Relaxed structures: Pbcn CaNb2O6(100) on P63/mmc MgMoN2(10-10)

2 cells of CaNb2O6(100) on 2 of MgMoN2(10-10), with [010] along [1-210]; the film is strained by +1.3% and +0.9% in the plane and −0.9% along its normal. The learned potential PET-MAD placed the film on the substrate, for up to three pairs of terminations. DFT then relaxed up to 6 Å on each side of the interface, with the rest of the substrate held and the rest of the film rigid, and the same atoms of each slab alone.

The strained slab of Pbcn CaNb2O6(100) alone (12 Ca, 24 Nb and 72 O atoms), relaxed in r2SCAN+rVV10:
108
Lattice="5.8126 0 0 0 10.5045 0 0 0 34.56" pbc="T T F"
Ca 1.566 0.035 6.617
Ca 1.566 5.287 6.617
O 3.431 4.475 7.348
O 3.431 9.727 7.348
O 2.263 1.888 7.476
O 2.263 7.14 7.476
O 5.494 1.12 7.557
O 0.353 3.843 7.629
O 5.494 6.372 7.557
O 0.353 9.095 7.629
Nb 4.669 4.94 8.53
Nb 4.669 10.193 8.53
Nb 0.992 2.339 8.641
Nb 0.992 7.591 8.641
O 4.936 3.231 9.72
O 4.936 8.483 9.72
O 0.804 0.622 9.765
O 0.804 5.874 9.765
O 3.705 0.616 9.938
O 3.704 5.868 9.938
O 2.052 3.252 9.982
O 2.053 8.504 9.982
Nb 3.952 2.318 11.121
Nb 1.816 4.948 11.123
Nb 3.952 7.571 11.121
Nb 1.816 10.2 11.123
O 2.499 1.211 12.105
O 3.287 3.843 12.099
O 2.499 6.463 12.105
O 3.287 9.095 12.099
O 5.217 1.794 12.266
O 0.555 4.406 12.255
O 5.217 7.046 12.266
O 0.555 9.658 12.255
Ca 1.264 2.594 13.571
Ca 4.499 5.217 13.566
Ca 1.264 7.846 13.571
Ca 4.499 10.469 13.566
O 0.546 0.769 14.875
O 5.209 3.409 14.882
O 0.546 6.022 14.875
O 5.209 8.661 14.882
O 3.27 1.345 15.038
O 2.475 3.964 15.04
O 3.27 6.597 15.038
O 2.475 9.216 15.04
Nb 1.801 0.226 16.021
Nb 3.951 2.854 16.017
Nb 1.801 5.479 16.021
Nb 3.951 8.106 16.017
O 2.048 1.944 17.17
O 3.678 4.575 17.173
O 2.048 7.197 17.17
O 3.678 9.828 17.173
O 4.953 1.942 17.392
O 0.775 4.575 17.39
O 4.953 7.194 17.392
O 0.775 9.827 17.39
Nb 4.705 0.228 18.541
Nb 1.045 2.854 18.547
Nb 4.705 5.48 18.541
Nb 1.045 8.107 18.547
O 0.362 1.348 19.526
O 5.383 3.967 19.522
O 0.362 6.6 19.526
O 5.383 9.219 19.522
O 3.453 0.765 19.691
O 2.306 3.407 19.682
O 3.453 6.017 19.691
O 2.306 8.659 19.682
Ca 4.171 2.593 20.992
Ca 1.595 5.216 20.997
Ca 4.171 7.845 20.992
Ca 1.595 10.469 20.997
O 2.314 1.792 22.301
O 3.458 4.406 22.308
O 2.314 7.044 22.301
O 3.458 9.658 22.308
O 5.405 1.209 22.46
O 0.379 3.843 22.465
O 5.405 6.462 22.46
O 0.379 9.095 22.465
Nb 1.056 2.327 23.441
Nb 4.729 4.948 23.442
Nb 1.056 7.58 23.441
Nb 4.729 10.2 23.442
O 0.816 0.62 24.58
O 4.987 3.237 24.622
O 0.816 5.872 24.58
O 4.987 8.489 24.622
O 3.752 0.601 24.846
O 2.075 3.238 24.8
O 3.752 5.853 24.846
O 2.075 8.49 24.8
Nb 1.876 4.965 25.922
Nb 1.876 10.217 25.922
Nb 4.009 2.326 26.033
Nb 4.009 7.578 26.033
O 2.509 1.223 26.918
O 2.509 6.475 26.918
O 3.191 3.749 27.009
O 3.191 9.001 27.009
O 0.611 4.511 27.089
O 0.611 9.763 27.089
O 5.247 1.859 27.212
O 5.247 7.112 27.212
Ca 1.304 2.657 27.964
Ca 1.304 7.909 27.964
